Relaxed point defects in Pt5Ga3 (Cmmm)

Each is one defect in a periodic cell, named by the atoms that it adds and removes. Nearby atoms may have rearranged, and its site needn't be the most stable one. Unless it was free, the lattice is the bulk crystal's, which may come from another functional.

One interstitial B atom (BGa6Pt10), relaxed in r2SCAN with the lattice free:
17
Lattice="-3.967 -3.9835 -4.1788 3.9671 -3.8286 4.0306 -3.9671 -3.8287 4.0305" pbc="T T T"
Ga -3.773 -5.631 -2.225
Pt -5.671 -5.883 -0.628
Pt -1.888 -6.026 -0.513
Pt -7.659 -7.81 -0.145
Ga -3.966 -7.81 -0.145
Pt -3.671 -3.904 -0.071
Ga -0.483 -3.904 -0.071
Pt -5.695 -7.264 1.813
Ga -0.264 -6.383 1.82
Pt 1.258 -4.34 1.86
Pt -2.709 -7.297 2.028
Ga -4.231 -5.254 2.068
Pt -1.728 -4.373 2.075
B -1.86 -7.733 3.959
Pt 2.079 -5.611 4.401
Pt -1.704 -5.754 4.516
Ga 0.194 -6.006 6.113
